Relaxed structures: amorphous Nd0.6Al0.4O1.5 on GaN

The learned potential PET-MAD made the insulator by melting and quenching. DFT then relaxed each cell, the stacks only partly.

A periodic stack with two interfaces, and hydrogen caps where the channel is cut (Al17Ga120H18N120Nd25O72), relaxed in r2SCAN:
372
Lattice="9.5674 5.5237 0 -9.5674 5.5237 0 0 0 46.7495" pbc="T T T"
Ga 6.341 5.453 0.019
Ga -0.015 11.029 0.042
Ga 1.559 2.747 0.065
Ga 3.211 5.479 0.055
Ga -3.2 5.519 0.284
N -1.583 4.562 0.534
N -4.798 4.579 0.609
N -6.399 7.323 0.554
N 3.16 7.368 0.572
N -1.597 10.054 0.583
N 1.575 10.098 0.645
N -0.04 1.819 0.672
N 4.779 4.531 0.679
N 1.572 4.584 0.688
N -3.231 7.346 0.687
N -0.016 7.325 0.658
N 6.35 7.332 0.652
Ga -6.371 7.359 2.54
Ga -0.004 1.838 2.61
Ga -4.806 4.59 2.596
Ga -1.575 4.59 2.597
Ga 1.594 4.603 2.611
Ga 4.785 4.588 2.595
Ga -3.199 7.386 2.623
Ga 0.001 7.364 2.591
Ga 3.183 7.369 2.558
Ga 6.371 7.36 2.583
Ga -1.595 10.116 2.567
Ga 1.594 10.122 2.584
N 0 0 3.237
N -4.784 2.762 3.237
N -1.595 2.762 3.237
N 1.595 2.762 3.237
N 4.784 2.762 3.237
N -6.378 5.524 3.237
N -3.189 5.524 3.237
N 0 5.524 3.237
N 3.189 5.524 3.237
N 6.378 5.524 3.237
N -1.595 8.286 3.237
N 1.595 8.286 3.237
Ga 0 0 5.194
Ga -4.784 2.762 5.194
Ga -1.595 2.762 5.194
Ga 1.595 2.762 5.194
Ga 4.784 2.762 5.194
Ga -6.378 5.524 5.194
Ga -3.189 5.524 5.194
Ga 0 5.524 5.194
Ga 3.189 5.524 5.194
Ga 6.378 5.524 5.194
Ga -1.595 8.286 5.194
Ga 1.595 8.286 5.194
N -3.189 1.841 5.835
N 0 1.841 5.835
N 3.189 1.841 5.835
N -7.973 4.603 5.835
N -4.784 4.603 5.835
N -1.595 4.603 5.835
N 1.595 4.603 5.835
N 4.784 4.603 5.835
N 7.973 4.603 5.835
N -3.189 7.365 5.835
N 0 7.365 5.835
N 3.189 7.365 5.835
Ga -3.189 1.841 7.792
Ga 0 1.841 7.792
Ga 3.189 1.841 7.792
Ga -7.973 4.603 7.792
Ga -4.784 4.603 7.792
Ga -1.595 4.603 7.792
Ga 1.595 4.603 7.792
Ga 4.784 4.603 7.792
Ga 7.973 4.603 7.792
Ga -3.189 7.365 7.792
Ga 0 7.365 7.792
Ga 3.189 7.365 7.792
N 0 0 8.432
N -4.784 2.762 8.432
N -1.595 2.762 8.432
N 1.595 2.762 8.432
N 4.784 2.762 8.432
N -6.378 5.524 8.432
N -3.189 5.524 8.432
N 0 5.524 8.432
N 3.189 5.524 8.432
N 6.378 5.524 8.432
N -1.595 8.286 8.432
N 1.595 8.286 8.432
Ga 0 0 10.389
Ga -4.784 2.762 10.389
Ga -1.595 2.762 10.389
Ga 1.595 2.762 10.389
Ga 4.784 2.762 10.389
Ga -6.378 5.524 10.389
Ga -3.189 5.524 10.389
Ga 0 5.524 10.389
Ga 3.189 5.524 10.389
Ga 6.378 5.524 10.389
Ga -1.595 8.286 10.389
Ga 1.595 8.286 10.389
N -3.189 1.841 11.029
N 0 1.841 11.029
N 3.189 1.841 11.029
N -7.973 4.603 11.029
N -4.784 4.603 11.029
N -1.595 4.603 11.029
N 1.595 4.603 11.029
N 4.784 4.603 11.029
N 7.973 4.603 11.029
N -3.189 7.365 11.029
N 0 7.365 11.029
N 3.189 7.365 11.029
H -3.189 1.841 12.049
H 0 1.841 12.049
H 3.189 1.841 12.049
H -7.973 4.603 12.049
H -1.595 4.603 12.049
H 4.784 4.603 12.049
H -3.189 7.365 12.049
H 0 7.365 12.049
H 3.189 7.365 12.049
H -3.189 1.841 16.009
H 0 1.841 16.009
H 3.189 1.841 16.009
H -7.973 4.603 16.009
H -1.595 4.603 16.009
H 4.784 4.603 16.009
H -3.189 7.365 16.009
H 0 7.365 16.009
H 3.189 7.365 16.009
N -3.189 1.841 17.029
N 0 1.841 17.029
N 3.189 1.841 17.029
N -7.973 4.603 17.029
N -4.784 4.603 17.029
N -1.595 4.603 17.029
N 1.595 4.603 17.029
N 4.784 4.603 17.029
N 7.973 4.603 17.029
N -3.189 7.365 17.029
N 0 7.365 17.029
N 3.189 7.365 17.029
Ga 0 0 17.669
Ga -4.784 2.762 17.669
Ga -1.595 2.762 17.669
Ga 1.595 2.762 17.669
Ga 4.784 2.762 17.669
Ga -6.378 5.524 17.669
Ga -3.189 5.524 17.669
Ga 0 5.524 17.669
Ga 3.189 5.524 17.669
Ga 6.378 5.524 17.669
Ga -1.595 8.286 17.669
Ga 1.595 8.286 17.669
N 0 0 19.626
N -4.784 2.762 19.626
N -1.595 2.762 19.626
N 1.595 2.762 19.626
N 4.784 2.762 19.626
N -6.378 5.524 19.626
N -3.189 5.524 19.626
N 0 5.524 19.626
N 3.189 5.524 19.626
N 6.378 5.524 19.626
N -1.595 8.286 19.626
N 1.595 8.286 19.626
Ga -3.189 1.841 20.266
Ga 0 1.841 20.266
Ga 3.189 1.841 20.266
Ga -7.973 4.603 20.266
Ga -4.784 4.603 20.266
Ga -1.595 4.603 20.266
Ga 1.595 4.603 20.266
Ga 4.784 4.603 20.266
Ga 7.973 4.603 20.266
Ga -3.189 7.365 20.266
Ga 0 7.365 20.266
Ga 3.189 7.365 20.266
N -3.189 1.841 22.223
N 0 1.841 22.223
N 3.189 1.841 22.223
N -7.973 4.603 22.223
N -4.784 4.603 22.223
N -1.595 4.603 22.223
N 1.595 4.603 22.223
N 4.784 4.603 22.223
N 7.973 4.603 22.223
N -3.189 7.365 22.223
N 0 7.365 22.223
N 3.189 7.365 22.223
Ga 0 0 22.863
Ga -4.784 2.762 22.863
Ga -1.595 2.762 22.863
Ga 1.595 2.762 22.863
Ga 4.784 2.762 22.863
Ga -6.378 5.524 22.863
Ga -3.189 5.524 22.863
Ga 0 5.524 22.863
Ga 3.189 5.524 22.863
Ga 6.378 5.524 22.863
Ga -1.595 8.286 22.863
Ga 1.595 8.286 22.863
N 0 0 24.82
N -4.784 2.762 24.82
N -1.595 2.762 24.82
N 1.595 2.762 24.82
N 4.784 2.762 24.82
N -6.378 5.524 24.82
N -3.189 5.524 24.82
N 0 5.524 24.82
N 3.189 5.524 24.82
N 6.378 5.524 24.82
N -1.595 8.286 24.82
N 1.595 8.286 24.82
Ga 3.181 7.364 25.444
Ga -3.17 1.84 25.474
Ga -0.008 1.852 25.491
Ga 3.19 1.853 25.469
Ga -7.969 4.613 25.475
Ga -4.772 4.609 25.47
Ga -1.603 4.606 25.509
Ga 1.6 4.609 25.468
Ga 4.786 4.61 25.494
Ga 7.98 4.616 25.46
Ga -3.195 7.364 25.497
Ga 0.006 7.367 25.451
N -3.137 1.857 27.412
N -0.009 1.9 27.446
N 3.2 1.898 27.404
N -4.737 4.613 27.422
N 1.623 4.65 27.414
N -7.93 4.664 27.436
N 8.022 4.664 27.391
N 0.024 7.4 27.382
N 3.169 7.388 27.375
N -1.603 4.653 27.479
N 4.797 4.662 27.48
N -3.196 7.403 27.47
Ga 4.804 8.267 27.938
Ga -6.308 5.584 28.033
Ga 0.013 5.571 28.033
Ga -1.563 8.334 27.976
Ga 0.056 0.074 28.063
Ga 1.601 2.794 28.057
Ga 4.765 2.82 28.133
Ga 3.198 5.585 28.057
Ga 6.426 5.563 28.087
Ga 1.588 8.338 28.052
Ga -1.595 2.813 28.202
Ga -3.191 5.565 28.18
O 4.715 7.878 29.727
O -6.005 5.783 29.836
O -1.272 8.53 29.773
O 1.467 3.039 29.861
O 6.697 5.316 29.91
O 0.191 5.62 29.873
O 1.833 8.41 29.877
O 0.092 0.076 29.971
O 4.68 2.835 29.974
O -1.752 2.898 30.024
O -3.342 5.673 30.08
O 2.992 5.73 30.069
Al -1.302 10.158 30.442
Al 1.563 4.679 30.496
Al 3.191 7.51 30.533
Al -4.717 6.768 30.804
Nd -3.668 3.536 31.287
Nd -7.339 4.85 31.361
Nd -1.13 6.846 31.377
Nd -0.12 2.333 31.657
Nd 5.616 4.294 31.677
O -3.377 7.614 31.911
O 3.51 8.465 31.976
O 1.238 4.281 32.136
O -1.627 9.89 32.127
O -5.586 6.279 32.376
O -2.356 2.07 32.706
O 0.93 0.575 32.817
O -1.664 5.054 32.978
O 0.043 7.42 33.236
O -3.879 4.135 33.664
O 5.193 5.691 33.669
Nd -3.557 6.437 33.82
Al -2.146 3.5 33.874
Al 6.711 6.55 34.122
Nd -0.187 9.553 34.115
O -0.362 3.141 34.237
Nd 0.683 5.269 34.159
Nd 2.319 1.536 34.459
O 2.8 4.129 34.79
O 7.686 5.345 34.896
Al 3.955 5.475 34.954
O -7.676 4.807 35.129
Nd -5.573 3.719 35.152
O -2.735 2.422 35.265
O 3.24 7.039 35.429
O -3.021 7.976 35.48
O -5.175 6.316 35.588
O 0.118 5.02 36.42
O 4.691 5.11 36.51
O -0.36 8.913 36.525
O 1.416 1.903 36.606
Nd -0.748 2.874 36.594
Al -3.903 7.023 36.697
Nd 6.894 4.368 36.8
O -4.869 3.617 37.315
Nd 2.884 3.608 37.424
Nd -8.545 5.036 37.394
O -2.775 5.976 37.508
O 8.508 6.059 37.703
Nd 0.153 6.966 37.722
Nd 4.002 7.013 37.79
O -4.505 8.208 37.871
O 2.05 8.544 38.275
O 2.214 5.629 38.371
O -1.755 2.99 38.883
O 5.954 6.045 38.865
Al -2.004 1.238 38.971
Nd -3.73 4.58 39.004
O 2.759 2.957 39.753
O -0.639 7.967 39.787
O -8.479 4.999 39.855
Al 2.342 9.19 39.92
Nd -4.381 8.429 40.236
O -5.857 4.77 40.404
O -3.894 2.646 40.532
O -0.283 5.139 40.644
Nd 2.151 5.415 40.687
O 7.709 6.257 40.686
O -2.886 6.479 40.686
Al 5.833 6.381 40.821
Al -1.14 6.655 40.843
O 4.555 5.137 40.977
O 2.641 7.768 40.958
Nd -7.351 6.744 41.257
Nd -0.675 9.748 41.336
Nd -1.559 3.288 41.387
O -5.315 7.425 42.082
O -2.914 9.059 42.08
Nd -5.146 3.395 42.324
O 0.119 2.028 42.493
O -0.666 7.272 42.498
O 1.313 10.222 42.55
O 2.308 4.366 42.706
O -3.105 4.456 42.698
O 5.803 6.796 42.662
Nd -3.297 6.843 43.094
Nd 4.753 4.418 43.319
Al -0.01 1.841 44.195
Al -0.157 7.249 44.163
Al 1.478 10.111 44.241
Al 1.696 4.531 44.281
Al 6.306 7.139 44.291
O -1.641 2.28 44.843
O 0.393 5.661 44.829
O -4.546 8.099 44.818
O 0.271 0.223 44.937
O -4.527 2.682 44.856
O -6.529 5.02 44.871
O 1.036 8.451 44.858
O 1.137 2.968 44.992
O 3.149 5.128 45.044
O 6.227 5.528 44.966
O -1.668 7.503 45.006
Ga -6.402 5.474 46.627
Ga -4.795 8.256 46.589
Ga 4.769 8.264 46.646
Ga -1.636 2.677 46.726
Ga 0.037 5.52 46.719
Ga -1.64 8.188 46.703
Ga 1.534 8.27 46.726

A periodic stack with two interfaces, and hydrogen caps where the channel is cut (Al17Ga120H18N120Nd25O72), relaxed in r2SCAN:
372
Lattice="9.5674 5.5237 0 -9.5674 5.5237 0 0 0 46.9186" pbc="T T T"
Ga -9.504 5.533 0.002
Ga 4.816 2.812 0.08
Ga -3.148 5.558 0.069
Ga 0.041 5.589 0.097
Ga -1.587 8.297 0.058
N -3.143 1.871 0.585
N 0.01 1.864 0.592
N 3.176 1.895 0.589
N -7.908 4.618 0.609
N -4.763 4.633 0.6
N 4.831 4.67 0.622
N 0.029 7.425 0.645
N 3.236 7.406 0.609
N -1.545 4.628 0.654
N 1.642 4.643 0.653
N -3.165 7.399 0.712
N -1.553 10.142 0.652
Ga -3.184 1.849 2.553
Ga -0.002 1.847 2.562
Ga 3.179 1.843 2.562
Ga -7.96 4.603 2.565
Ga -4.789 4.602 2.559
Ga -1.59 4.599 2.598
Ga 1.608 4.603 2.595
Ga 4.789 4.619 2.584
Ga 7.976 4.608 2.596
Ga -3.186 7.368 2.63
Ga 0.006 7.378 2.603
Ga 3.199 7.374 2.562
N 0 0 3.237
N -4.784 2.762 3.237
N -1.595 2.762 3.237
N 1.595 2.762 3.237
N 4.784 2.762 3.237
N -6.378 5.524 3.237
N -3.189 5.524 3.237
N 0 5.524 3.237
N 3.189 5.524 3.237
N 6.378 5.524 3.237
N -1.595 8.286 3.237
N 1.595 8.286 3.237
Ga 0 0 5.194
Ga -4.784 2.762 5.194
Ga -1.595 2.762 5.194
Ga 1.595 2.762 5.194
Ga 4.784 2.762 5.194
Ga -6.378 5.524 5.194
Ga -3.189 5.524 5.194
Ga 0 5.524 5.194
Ga 3.189 5.524 5.194
Ga 6.378 5.524 5.194
Ga -1.595 8.286 5.194
Ga 1.595 8.286 5.194
N -3.189 1.841 5.835
N 0 1.841 5.835
N 3.189 1.841 5.835
N -7.973 4.603 5.835
N -4.784 4.603 5.835
N -1.595 4.603 5.835
N 1.595 4.603 5.835
N 4.784 4.603 5.835
N 7.973 4.603 5.835
N -3.189 7.365 5.835
N 0 7.365 5.835
N 3.189 7.365 5.835
Ga -3.189 1.841 7.792
Ga 0 1.841 7.792
Ga 3.189 1.841 7.792
Ga -7.973 4.603 7.792
Ga -4.784 4.603 7.792
Ga -1.595 4.603 7.792
Ga 1.595 4.603 7.792
Ga 4.784 4.603 7.792
Ga 7.973 4.603 7.792
Ga -3.189 7.365 7.792
Ga 0 7.365 7.792
Ga 3.189 7.365 7.792
N 0 0 8.432
N -4.784 2.762 8.432
N -1.595 2.762 8.432
N 1.595 2.762 8.432
N 4.784 2.762 8.432
N -6.378 5.524 8.432
N -3.189 5.524 8.432
N 0 5.524 8.432
N 3.189 5.524 8.432
N 6.378 5.524 8.432
N -1.595 8.286 8.432
N 1.595 8.286 8.432
Ga 0 0 10.389
Ga -4.784 2.762 10.389
Ga -1.595 2.762 10.389
Ga 1.595 2.762 10.389
Ga 4.784 2.762 10.389
Ga -6.378 5.524 10.389
Ga -3.189 5.524 10.389
Ga 0 5.524 10.389
Ga 3.189 5.524 10.389
Ga 6.378 5.524 10.389
Ga -1.595 8.286 10.389
Ga 1.595 8.286 10.389
N -3.189 1.841 11.029
N 0 1.841 11.029
N 3.189 1.841 11.029
N -7.973 4.603 11.029
N -4.784 4.603 11.029
N -1.595 4.603 11.029
N 1.595 4.603 11.029
N 4.784 4.603 11.029
N 7.973 4.603 11.029
N -3.189 7.365 11.029
N 0 7.365 11.029
N 3.189 7.365 11.029
H -3.189 1.841 12.049
H 0 1.841 12.049
H 3.189 1.841 12.049
H -7.973 4.603 12.049
H -1.595 4.603 12.049
H 4.784 4.603 12.049
H -3.189 7.365 12.049
H 0 7.365 12.049
H 3.189 7.365 12.049
H -3.189 1.841 16.009
H 0 1.841 16.009
H 3.189 1.841 16.009
H -7.973 4.603 16.009
H -1.595 4.603 16.009
H 4.784 4.603 16.009
H -3.189 7.365 16.009
H 0 7.365 16.009
H 3.189 7.365 16.009
N -3.189 1.841 17.029
N 0 1.841 17.029
N 3.189 1.841 17.029
N -7.973 4.603 17.029
N -4.784 4.603 17.029
N -1.595 4.603 17.029
N 1.595 4.603 17.029
N 4.784 4.603 17.029
N 7.973 4.603 17.029
N -3.189 7.365 17.029
N 0 7.365 17.029
N 3.189 7.365 17.029
Ga 0 0 17.669
Ga -4.784 2.762 17.669
Ga -1.595 2.762 17.669
Ga 1.595 2.762 17.669
Ga 4.784 2.762 17.669
Ga -6.378 5.524 17.669
Ga -3.189 5.524 17.669
Ga 0 5.524 17.669
Ga 3.189 5.524 17.669
Ga 6.378 5.524 17.669
Ga -1.595 8.286 17.669
Ga 1.595 8.286 17.669
N 0 0 19.626
N -4.784 2.762 19.626
N -1.595 2.762 19.626
N 1.595 2.762 19.626
N 4.784 2.762 19.626
N -6.378 5.524 19.626
N -3.189 5.524 19.626
N 0 5.524 19.626
N 3.189 5.524 19.626
N 6.378 5.524 19.626
N -1.595 8.286 19.626
N 1.595 8.286 19.626
Ga -3.189 1.841 20.266
Ga 0 1.841 20.266
Ga 3.189 1.841 20.266
Ga -7.973 4.603 20.266
Ga -4.784 4.603 20.266
Ga -1.595 4.603 20.266
Ga 1.595 4.603 20.266
Ga 4.784 4.603 20.266
Ga 7.973 4.603 20.266
Ga -3.189 7.365 20.266
Ga 0 7.365 20.266
Ga 3.189 7.365 20.266
N -3.189 1.841 22.223
N 0 1.841 22.223
N 3.189 1.841 22.223
N -7.973 4.603 22.223
N -4.784 4.603 22.223
N -1.595 4.603 22.223
N 1.595 4.603 22.223
N 4.784 4.603 22.223
N 7.973 4.603 22.223
N -3.189 7.365 22.223
N 0 7.365 22.223
N 3.189 7.365 22.223
Ga 0 0 22.863
Ga -4.784 2.762 22.863
Ga -1.595 2.762 22.863
Ga 1.595 2.762 22.863
Ga 4.784 2.762 22.863
Ga -6.378 5.524 22.863
Ga -3.189 5.524 22.863
Ga 0 5.524 22.863
Ga 3.189 5.524 22.863
Ga 6.378 5.524 22.863
Ga -1.595 8.286 22.863
Ga 1.595 8.286 22.863
N 0 0 24.82
N -4.784 2.762 24.82
N -1.595 2.762 24.82
N 1.595 2.762 24.82
N 4.784 2.762 24.82
N -6.378 5.524 24.82
N -3.189 5.524 24.82
N 0 5.524 24.82
N 3.189 5.524 24.82
N 6.378 5.524 24.82
N -1.595 8.286 24.82
N 1.595 8.286 24.82
Ga 0.003 1.875 25.445
Ga 4.784 4.583 25.434
Ga 7.951 4.593 25.408
Ga -4.815 4.601 25.493
Ga -1.585 4.582 25.487
Ga 1.571 4.588 25.486
Ga -3.193 7.379 25.467
Ga 0.001 7.355 25.509
Ga 3.19 7.383 25.474
Ga 6.371 7.367 25.5
Ga 1.623 10.104 25.458
Ga -6.383 7.36 25.553
N 0.002 1.848 27.394
N 4.726 4.529 27.369
N 7.936 4.596 27.355
N -0.034 7.301 27.442
N 6.318 7.324 27.427
N -3.19 7.356 27.445
N 3.177 7.362 27.446
N 1.575 10.054 27.422
N -1.638 4.498 27.476
N -4.869 4.622 27.484
N 1.545 4.572 27.475
N -6.404 7.337 27.509
Ga -0.01 11.036 27.618
Ga -3.221 5.489 27.794
Ga 3.16 5.501 27.761
Ga 6.312 5.477 28.033
Ga -1.574 8.288 28.075
Ga -1.641 2.609 28.192
Ga -4.796 2.768 28.187
Ga -0.057 5.473 28.204
Ga -4.814 8.247 28.194
Ga 1.547 8.209 28.203
Ga 1.576 2.723 28.262
Ga -6.501 5.523 28.306
O 6.082 5.086 29.763
O -1.572 2.015 29.913
O -1.539 8.648 29.863
O 1.467 2.706 30.046
O -4.726 2.931 29.965
O -0.311 5.346 29.983
O 1.469 8.094 29.98
O -4.593 8.187 30
O -6.994 5.5 30.058
Al -3.111 9.058 30.741
Nd -0.232 10.789 30.977
Nd 5.858 6.792 31.351
Nd -0.306 7.175 31.419
Nd -0.557 3.422 31.542
Nd 3.178 2.087 31.649
Nd 3.128 9.118 31.594
O 7.216 4.706 31.991
O -2.804 7.683 31.968
O 3.735 6.972 32.12
O 0.746 9.294 32.275
O -4.978 5.539 32.357
O 0.077 1.14 32.596
O -1.745 5.296 32.564
Al -3.331 6.099 32.626
O 1.487 3.63 32.661
O -2.318 2.19 32.824
O 4.408 3.876 32.793
Nd 2.795 5.429 33.484
O 0.546 6.803 33.582
Al -1.222 1.292 33.849
Nd -3.184 9.103 33.902
O -6.939 7.022 34.012
Al 1.426 2.757 34.216
O 3.138 8.988 34.212
O -3.448 6.591 34.347
Nd 0.657 9.128 34.587
O -0.284 2.586 34.738
O 8.018 5.367 34.85
Nd -1.174 6.02 34.863
Nd -5.548 5.55 34.971
O 1.917 4.091 35.272
O 4.058 6.196 35.474
O -1.396 8.224 35.533
Al 3.35 7.829 35.551
O -2.665 3.051 35.958
O 1.725 7.723 36.222
Al -1.008 3.111 36.303
O -7.991 5.106 36.286
O -5.381 3.204 36.811
O 5.266 3.71 36.78
O -0.621 4.817 36.848
Al 4.605 5.419 36.998
O 2.667 2.089 37.23
Al -3.743 2.673 37.231
O -4.59 6.123 37.249
Nd -1.907 9.846 37.175
Al 1.282 0.982 37.317
O -0.002 2.165 37.365
Nd 1.568 4.173 37.421
O 5.947 6.423 37.618
Al -5.155 7.78 37.6
Nd 2.08 9.09 38.061
O 3.373 5.302 38.239
O -0.233 8.559 38.42
O -3.351 3.561 38.697
Al -4.112 5.179 38.738
O -8.394 5.641 38.853
Nd -0.916 6.41 38.971
O 4.211 2.51 39.316
O 7.057 4.382 39.484
O -3.065 6.353 39.537
O -5.615 4.81 39.662
O 0.794 5.147 40.096
Nd 6.398 6.723 40.139
Nd -7.001 6.627 40.398
O 3.991 7.449 40.444
Nd -0.393 9.818 40.518
Nd 3.14 5.237 40.591
O -0.933 1.057 40.693
Al -5.98 3.545 40.919
Nd -3.754 8.336 40.902
O 1.856 9.434 41.03
O -0.742 7.11 41.17
O 5.285 5.169 41.609
O 3.369 3.072 41.68
Al 0.214 5.727 41.731
O 1.618 0.983 42.536
O -2.972 2.173 42.459
O -5.497 4.101 42.504
O -0.425 4.332 42.734
O 1.712 6.157 42.652
Nd -0.705 1.566 42.795
O -0.997 10.177 42.797
O -3.816 7.089 42.901
Nd -3.465 4.233 43.501
Nd 1.911 9.925 43.511
Nd 5.137 6.329 43.618
Nd 3.203 2.268 43.76
Al -0.051 4.083 44.434
Al 1.727 6.43 44.387
Al -3.221 7.405 44.494
Al -1.423 9.992 44.463
O -4.511 2.776 44.981
O -1.435 3.146 44.988
O 1.332 3.067 44.984
O 6.751 5.463 45.008
O -6.413 5.693 44.976
O 3.207 5.676 45.02
O 1.654 8.078 45.012
O 0.299 5.645 45.147
O -1.789 8.362 45.062
O 0.015 10.777 45.107
O -2.995 5.807 45.185
O -4.57 8.32 45.184
Ga -4.739 2.8 46.796
Ga -1.575 2.806 46.823
Ga -6.337 5.57 46.799
Ga 1.572 2.825 46.862
Ga 3.236 5.566 46.889
Ga 6.453 5.55 46.887
Ga 1.641 8.312 46.87
